Relaxed point defects in Na3PoF (Pm-3m)

Each is one defect in a periodic cell, named by the atoms that it adds and removes. Nearby atoms may have rearranged, and its site needn't be the most stable one. Unless it was free, the lattice is the bulk crystal's, which may come from another functional.

One interstitial H atom (F10HNa30Po10, charge +1), loosely relaxed in r2SCAN+rVV10:
51
Lattice="9.4383 -4.7191 0 4.7191 9.4383 0 0 4.7191 9.4383" pbc="T T T"
H 2.89 0.009 0.003
Na 2.293 2.469 0.002
Po 4.702 4.699 -0.001
Na 7.047 6.974 -0.001
F 7.079 -2.361 2.339
F 2.366 2.365 2.346
F 7.067 2.371 2.346
F 11.804 2.359 2.342
F 7.097 7.082 2.345
Na 9.435 -2.36 2.388
Na 4.718 2.402 2.401
Na 9.442 2.372 2.368
Na 2.345 4.734 2.388
Na 7.103 4.727 2.377
Na 11.816 4.709 2.387
Na 9.453 7.037 2.402
Na 4.721 7.071 2.378
Na 7.119 0.007 2.456
Na 7.043 9.438 2.473
Po 4.737 -0.009 4.679
Po 9.438 0.011 4.711
Na 2.351 2.361 4.714
Na 7.088 2.358 4.715
Na 11.806 2.375 4.712
Po 4.722 4.729 4.747
Po 9.458 4.712 4.714
Na 7.075 7.087 4.718
Na 11.811 7.067 4.722
Po 4.713 9.433 4.714
Na 7.093 -0.018 7.043
Na 4.738 2.306 7.016
Na 9.445 2.354 7.046
Na 2.321 4.724 6.966
Na 7.105 4.72 6.969
Na 4.708 7.141 7.03
Na 7.09 9.433 7.042
F 2.387 2.356 7.086
F 7.086 2.35 7.086
Na 11.796 4.731 7.052
F 2.364 7.087 7.096
F 7.063 7.078 7.089
Na 9.443 7.097 7.063
F 11.803 7.078 7.091
Na 4.731 11.778 7.059
Na 7.15 2.254 9.432
Po 0.097 4.709 9.436
Po 4.768 4.725 9.429
Po 9.306 4.73 9.435
Na 11.797 7.073 9.437
Na 7.13 7.19 9.436
Po 9.477 9.457 9.433

One interstitial H atom (F10HNa30Po10, charge -1), relaxed in r2SCAN+rVV10:
51
Lattice="9.4383 -4.7191 0 4.7191 9.4383 0 0 4.7191 9.4383" pbc="T T T"
Na 7.079 -2.34 0.016
Po 4.705 -0.018 0.017
Po 9.451 0.016 0.015
Na 2.344 2.347 0.028
F 7.117 -2.342 2.346
F 2.349 2.34 2.344
F 7.051 2.415 2.299
F 11.8 2.351 2.279
Na 9.448 2.465 2.32
Na 7.079 4.724 2.329
Na 4.718 6.982 2.331
F 7.1 7.028 2.299
Na 7.11 0.052 2.392
Na 4.695 2.333 2.368
Na 2.301 4.73 2.396
Na 11.873 4.699 2.382
Na 9.466 7.086 2.376
Na 7.033 9.38 2.392
Na 9.455 -2.36 2.473
H 0.063 2.364 4.609
Po 9.382 0.466 4.732
Na 2.234 2.317 4.686
Na 11.791 2.356 4.727
Na 7.035 2.461 4.717
Po 4.677 4.588 4.718
Po 9.484 4.853 4.703
Na 7.107 6.979 4.72
Na 12.003 7.126 4.685
Po 4.747 8.976 4.742
Po 9.438 9.433 4.711
Na 4.735 11.788 6.813
Na 7.128 0.055 7.046
Na 11.862 4.705 7.041
Na 9.487 7.094 7.045
F 11.856 7.093 7.04
Na 7.049 9.382 7.039
Na 4.689 2.345 7.054
F 7.046 2.42 7.136
Na 9.438 2.476 7.111
Na 2.279 4.731 7.05
Na 7.084 4.718 7.1
Na 4.71 6.955 7.116
F 7.118 7.018 7.13
F 7.044 11.783 7.054
F 2.353 7.076 7.162
Po 0.001 4.718 9.436
Na 7.085 7.077 9.436
Na 11.848 7.074 9.39
Po 4.719 9.425 9.416
Po 9.457 9.445 9.407
Na 7.05 11.783 9.395

One interstitial H atom (F10HNa30Po10, atomic moments summing to 0.5 μB), relaxed in r2SCAN+rVV10:
51
Lattice="9.4383 -4.7191 0 4.7191 9.4383 0 0 4.7191 9.4383" pbc="T T T"
Po 4.717 -0.008 0.002
Po 9.447 -0.001 0.002
Na 2.356 2.354 0.002
Na 7.091 0.024 2.347
Na 4.712 2.356 2.348
F 7.07 2.383 2.336
Na 9.443 2.399 2.324
F 11.804 2.359 2.323
Na 2.354 4.729 2.344
Na 7.084 4.723 2.336
Na 11.805 4.711 2.332
Na 4.723 7.038 2.326
F 7.092 7.059 2.335
Na 7.077 9.416 2.342
F 7.106 -2.357 2.365
Na 9.441 -2.367 2.384
F 2.343 2.357 2.365
Na 9.454 7.075 2.355
Po 4.723 0.001 4.707
Po 9.43 0.18 4.713
H 0.008 2.364 4.701
Na 2.333 2.354 4.708
Na 7.057 2.406 4.711
Po 4.708 4.69 4.71
Po 9.458 4.745 4.709
Na 7.114 7.031 4.712
Na 2.364 7.078 4.71
Na 11.83 7.076 4.71
Po 4.736 9.255 4.709
F 11.826 7.08 7.049
Na 4.727 11.786 7.034
Na 7.086 0.021 7.061
F 2.342 2.356 7.054
Na 4.711 2.366 7.058
F 7.073 2.379 7.087
Na 9.442 2.399 7.1
Na 2.364 4.725 7.072
Na 7.087 4.718 7.089
Na 11.817 4.709 7.07
Na 4.721 7.034 7.106
F 2.363 7.078 7.096
F 7.094 7.055 7.086
Na 9.452 7.081 7.06
Na 7.077 9.413 7.06
Na 7.074 2.364 9.436
Po 0.007 4.716 9.427
Na 7.085 7.078 9.431
Na 11.811 7.079 9.41
Po 4.721 9.438 9.417
Po 9.448 9.443 9.414
Na 7.088 11.784 9.423
